Relaxed structures: Pm-3m SrMg(110) on P63/mmc Hf(0001)

4 cells of SrMg(110) on 11 of Hf(0001), with [001] along [5-4-10]; the film is strained by +2.1% and −4.3% in the plane and −0.3% along its normal. The learned potential PET-MAD placed the film on the substrate, for up to three pairs of terminations. DFT then relaxed up to 6 Å on each side of the interface, with the rest of the substrate held and the rest of the film rigid, and the same atoms of each slab alone.

The interface (55 Hf, 16 Mg and 16 Sr atoms), relaxed in r2SCAN+rVV10:
87
Lattice="-1.5914 8.269 0 -11.1395 -2.7563 0 0 0 35.84" pbc="T T F"
Hf -9.552 -1.838 6.959
Hf -11.143 0.919 6.959
Hf -7.96 0.919 6.959
Hf -4.778 0.919 6.959
Hf -1.595 0.919 6.959
Hf -9.552 3.675 6.959
Hf -6.369 3.675 6.959
Hf -3.186 3.675 6.959
Hf -7.96 6.431 6.959
Hf -4.778 6.431 6.959
Hf -1.595 6.431 6.959
Hf -11.14 -0.92 9.38
Hf -7.957 -0.92 9.38
Hf -4.775 -0.92 9.38
Hf -9.549 1.836 9.38
Hf -6.366 1.836 9.38
Hf -3.183 1.836 9.38
Hf -11.14 4.593 9.38
Hf -7.957 4.593 9.38
Hf -4.775 4.593 9.38
Hf -1.592 4.593 9.38
Hf -3.183 7.349 9.38
Hf -9.548 -1.838 11.943
Hf -11.14 0.919 11.943
Hf -7.957 0.919 11.943
Hf -4.774 0.919 11.943
Hf -1.591 0.919 11.943
Hf -9.548 3.675 11.943
Hf -6.366 3.675 11.943
Hf -3.183 3.675 11.943
Hf -7.957 6.431 11.943
Hf -4.774 6.431 11.943
Hf -1.591 6.431 11.943
Hf -11.129 -0.918 14.47
Hf -7.976 -0.931 14.48
Hf -4.762 -0.92 14.461
Hf -9.549 1.821 14.474
Hf -6.368 1.816 14.467
Hf -3.205 1.862 14.492
Hf -11.142 4.587 14.494
Hf -7.945 4.556 14.451
Hf -4.764 4.605 14.497
Hf -1.599 4.593 14.499
Hf -3.181 7.36 14.489
Hf -7.974 6.368 16.801
Hf -9.576 -1.853 16.937
Hf -11.129 0.905 16.888
Hf -7.955 0.902 16.904
Hf -4.819 0.876 16.886
Hf -1.611 0.986 16.856
Hf -9.528 3.636 16.883
Hf -6.361 3.648 16.885
Hf -4.787 6.474 16.909
Hf -1.607 6.46 16.934
Hf -3.228 3.69 16.952
Mg -9.743 -0.199 19.59
Mg -10.709 4.703 19.57
Mg -4.971 5.146 19.613
Mg -4.219 1.974 19.658
Sr -6.336 -1.14 19.995
Sr -1.333 0.042 20.013
Sr -7.685 2.852 20.008
Sr -1.57 4.381 20.013
Sr -9.422 -1.901 22.887
Mg -7.032 0.844 22.91
Mg -1.475 2.233 22.878
Sr -4.645 3.605 22.941
Mg -7.823 4.995 22.898
Mg -2.251 6.356 22.936
Sr -3.847 -0.527 22.975
Sr -10.207 2.235 22.968
Sr -6.633 -1.216 25.807
Sr -1.063 0.162 25.807
Sr -7.429 2.918 25.807
Sr -1.859 4.296 25.807
Mg -9.811 0.164 26.009
Mg -4.241 1.542 26.009
Mg -10.607 4.299 26.009
Mg -5.037 5.677 26.009
Mg -7.042 0.852 28.556
Mg -1.472 2.23 28.556
Mg -7.838 4.986 28.556
Mg -2.268 6.364 28.556
Sr -9.427 -1.902 28.913
Sr -3.857 -0.524 28.913
Sr -10.222 2.232 28.913
Sr -4.653 3.611 28.913

The strained slab of Pm-3m SrMg(110) alone (16 Mg and 16 Sr atoms), relaxed in r2SCAN+rVV10:
32
Lattice="-1.5914 8.269 0 -11.1395 -2.7563 0 0 0 22.4" pbc="T T F"
Sr -1.941 -0.004 6.516
Sr -8.311 2.751 6.508
Sr -6.826 -1.184 6.801
Sr -2.05 4.329 6.807
Mg -10.3 -0.394 7.205
Mg -4.917 1.915 7.245
Mg -5.528 5.117 7.201
Mg -11.28 4.67 7.253
Mg -7.107 1.196 9.537
Mg -1.435 1.906 9.498
Mg -7.804 4.661 9.49
Mg -2.332 6.707 9.547
Sr -4.084 -0.585 9.862
Sr -10.448 2.17 9.865
Sr -9.223 -1.824 10.104
Sr -4.453 3.686 10.102
Sr -6.642 -1.202 12.778
Sr -1.072 0.176 12.778
Sr -7.438 2.933 12.778
Sr -1.868 4.311 12.778
Mg -9.82 0.179 12.98
Mg -4.251 1.557 12.98
Mg -10.616 4.313 12.98
Mg -5.046 5.691 12.98
Mg -7.051 0.866 15.527
Mg -1.481 2.244 15.527
Mg -7.847 5.001 15.527
Mg -2.277 6.379 15.527
Sr -9.436 -1.888 15.885
Sr -3.866 -0.509 15.885
Sr -10.232 2.247 15.885
Sr -4.662 3.625 15.885
